Ta3Nb5AlGaGe2 (P1)

Ta3Nb5AlGaGe2 was modelled from Ta4AlGe (I422; itself a constructed crystal) by replacing 50% of the Al by Ga in an ordered pattern, then replacing 62.5% of the Ta by Nb in an ordered pattern.

Method
We optimised the atoms and lattice with plane-wave r2SCAN in our DFT code. For comparison we relaxed it with the hybrid HSE06 (our DFT code) and PBEsol (our DFT code).

Computing times, on virtual CPUs of a shared AMD EPYC server
Method | k-points | One run
r2SCAN (our DFT code) | 6×5×5 | 2.3 min on 2 CPUs
PBEsol (our DFT code) | 6×5×5 | 2.5 min on 1 CPU
r2SCAN+SOC (our DFT code) | 6×5×5 | 2.4 min on 8 CPUs
HSE12s (our DFT code) | 6×5×5 | 2.2 min on 8 CPUs
HSE06 (our DFT code) | 6×5×5 | 2.8 min on 6 CPUs
One run is the wall time to compute the 12-atom cell from scratch, at fixed geometry with those k-points, plus any analysis of its bands, orbitals and charges, which differs between methods.

HSE06 tends to make a metal's bands too wide and its moments too large, so a GGA is often nearer to measurement. The density of states is a broadened average over interpolated bands, and can be 20% or more from the value at the Fermi level itself.

Properties
Property | r2SCAN | HSE06 | PBEsol
Formation energy (eV/atom) | −0.358 | −0.404 | −0.331
Volume per atom (Å³) | 16.97 | 16.86 | 16.66
Bulk modulus (GPa) | n/a | n/a | 194
Density of states within 0.4 eV of E_F (states/eV per atom) | 0.63 | 0.49 | 0.67
Shear modulus (GPa) | n/a | n/a | 110

It has no band gap in r2SCAN, and the states at the Fermi level are mainly Nb d and Ta d. It has none in HSE12s or HSE06 either. VdW-DF2 in the program VASP disagrees on the formation energy, giving −0.155 eV/atom.

Stability
At 0 K, r2SCAN finds no imaginary vibration at the zone centre.

Structure
The crystal is triclinic (P1). Its primitive cell in POSCAR format:
Ta3Nb5AlGaGe2
1.0
-0.0008 -0.0006 -5.1744
0.0003 -6.2743 -0.0007
-6.2739 0.0003 -0.0009
Ga Al Ge Nb Ta
1 1 2 5 3
Direct
0.9998 0.0011 0.9997
0.5003 0.5018 0.4991
0.5001 0.0004 0
0.0001 0.5008 0.4997
0.7506 0.6596 0.1556
0.7494 0.3406 0.8412
0.2494 0.8434 0.339
0.7503 0.8426 0.6616
0.2499 0.3383 0.1591
0.2504 0.157 0.6577
0.7497 0.156 0.3434
0.25 0.6584 0.8439